Relaxed structures from a DFT study of Al on Zn's site next to N on O's site in InGaZnO4 (P2/m)

They can include metastable forms and reference structures, such as a clean host or a free molecule. Learned potentials proposed many of the starting structures, and made any amorphous part.

A periodic cell (AlGa24In24NO95Zn23), relaxed in r2SCAN:
168
Lattice="-9.5138 3.2959 -8.5977 -2.0024 -9.8877 8.5977 -7.7605 6.5918 8.5977" pbc="T T T"
O -11.483 4.96 -5.393
O -8.601 3.276 -5.321
In -10.508 -0.002 -4.326
In -7.641 1.646 -4.266
In -10.513 3.292 -4.319
O -12.401 3.26 -3.295
O -9.572 -1.641 -3.174
O -6.678 0.001 -3.242
O -9.57 1.639 -3.174
Zn -12.465 0 -1.323
Zn -6.703 0 -1.26
Zn -12.469 3.309 -1.302
Zn -6.702 3.31 -1.291
O -13.434 5.04 -1.25
Ga -9.578 -1.647 -1.226
Ga -9.581 1.653 -1.229
Ga -3.801 1.658 -1.188
Ga -9.595 4.953 -1.233
Al -12.485 6.592 -1.223
Ga -15.306 8.232 -1.25
O -10.487 -3.296 -1.034
O -10.491 0.003 -1.023
O -4.716 0.002 -1.028
O -10.493 3.3 -1.032
O -7.728 -1.658 -0.917
O -13.479 1.652 -0.928
O -7.731 1.66 -0.913
N -12.54 6.592 0.775
O -9.562 -4.94 0.927
O -3.791 -1.651 0.926
O -9.565 -1.646 0.925
O -9.575 1.668 0.922
O -3.796 1.655 0.929
O -15.229 4.93 0.86
O -9.581 4.991 0.884
O -15.227 8.25 0.861
O -12.558 -3.287 1.048
O -6.8 -3.315 1.025
O -6.795 -0.002 1.022
O -12.587 3.345 0.974
O -6.792 3.309 1.037
O -12.569 0.008 1.052
O -1.023 0.007 1.053
Ga -7.713 -4.972 1.221
Ga -7.713 -1.659 1.222
Ga -1.929 -1.654 1.221
Ga -13.471 1.672 1.218
Ga -7.719 1.656 1.215
Zn -10.548 -6.612 1.29
Zn -10.582 -3.296 1.316
Zn -4.817 -3.312 1.296
Ga -13.474 -1.643 1.26
Zn -10.586 0.008 1.296
Zn -4.813 0.003 1.329
Zn -10.597 3.328 1.291
Ga -13.41 5.018 1.343
Zn -16.279 6.59 1.269
O -7.738 4.949 3.148
O -7.701 -4.967 3.165
O -13.49 -1.662 3.207
O -7.711 -1.655 3.162
O -1.944 -1.657 3.159
O -7.724 1.646 3.151
O -13.46 1.68 3.16
O -13.456 4.967 3.243
O -13.456 8.221 3.245
O -10.627 -3.299 3.297
O -4.859 -3.3 3.275
O -10.619 0.001 3.279
O -4.852 0.011 3.301
O -16.367 3.317 3.273
O -10.634 3.309 3.276
O -4.822 3.297 3.334
O -16.345 6.592 3.264
O -10.637 6.594 3.337
In -6.754 -6.587 4.337
In -9.639 -4.949 4.287
In -3.879 -4.948 4.281
In -12.525 -3.296 4.341
In -6.759 -3.301 4.289
In -9.644 -1.65 4.296
In -3.88 -1.654 4.287
In -12.521 0.005 4.278
In -6.768 -0.005 4.284
In -9.645 1.649 4.283
In -15.399 1.657 4.279
In -12.516 3.292 4.334
In -6.774 3.298 4.262
In -15.403 4.949 4.329
In -9.641 4.944 4.307
In -15.404 -1.645 4.398
In -3.887 1.647 4.395
In -12.51 6.593 4.415
O -8.667 -6.584 5.325
O -2.904 -6.587 5.304
O -8.658 -3.302 5.299
O -2.898 -3.304 5.294
O -14.404 0.041 5.302
O -8.668 -0.003 5.301
O -14.428 3.293 5.323
O -8.671 3.292 5.299
O -11.558 -4.961 5.421
O -5.8 -4.939 5.427
O -14.401 -3.296 5.437
O -5.812 -1.654 5.417
O -11.564 -1.634 5.424
O -11.564 1.643 5.429
O -5.872 1.648 5.4
O -17.332 1.656 5.413
O -5.794 -8.222 5.464
O -11.555 4.926 5.466
Zn -2.949 -6.586 7.292
Zn -8.698 -3.296 7.28
O -15.436 -1.743 7.343
Zn -14.468 -0.015 7.294
Zn -8.699 -0.005 7.282
Ga -5.793 1.655 7.347
Zn -14.465 3.282 7.303
Zn -8.692 3.293 7.28
Zn -8.69 6.597 7.293
Ga -5.809 -4.942 7.379
O -12.608 -3.296 7.414
Ga -11.592 -1.659 7.366
Ga -5.815 -1.651 7.359
Ga -11.569 1.638 7.371
Ga -17.334 1.651 7.357
Ga -11.562 4.939 7.407
O -6.728 -6.583 7.572
O -6.727 -3.296 7.563
O -18.226 -0.007 7.566
O -12.491 -0.005 7.575
O -6.713 0.006 7.557
O -12.483 3.286 7.583
O -6.72 3.296 7.576
O -3.95 -8.239 7.692
O -9.743 -4.929 7.671
O -3.961 -4.939 7.677
O -9.736 -1.656 7.658
O -15.489 1.631 7.671
O -9.718 1.648 7.672
O -9.703 4.944 7.692
O -5.802 -4.944 9.524
O -11.572 -1.698 9.483
O -5.806 -1.649 9.52
O -11.554 1.625 9.525
O -8.791 -3.293 9.624
O -14.585 -0.05 9.578
O -8.787 -0.01 9.609
O -8.766 3.287 9.63
Ga -9.73 -4.929 9.806
Ga -9.719 -1.654 9.807
Ga -9.698 1.643 9.813
Ga -3.947 -8.234 9.856
Zn -6.815 -6.584 9.949
Zn -6.818 -3.297 9.919
Ga -15.411 -1.722 9.944
Zn -12.59 -0.033 9.886
Zn -6.799 0.019 9.883
Zn -12.678 -3.295 9.959
O -9.726 -1.641 11.753
O -9.706 1.643 11.757
O -6.855 -3.305 11.899
O -12.631 -0.011 11.872
In -8.772 -3.291 12.872
In -11.641 -1.644 12.905
In -8.762 0.001 12.884
O -10.661 -3.291 13.911
O -7.877 -4.941 13.997
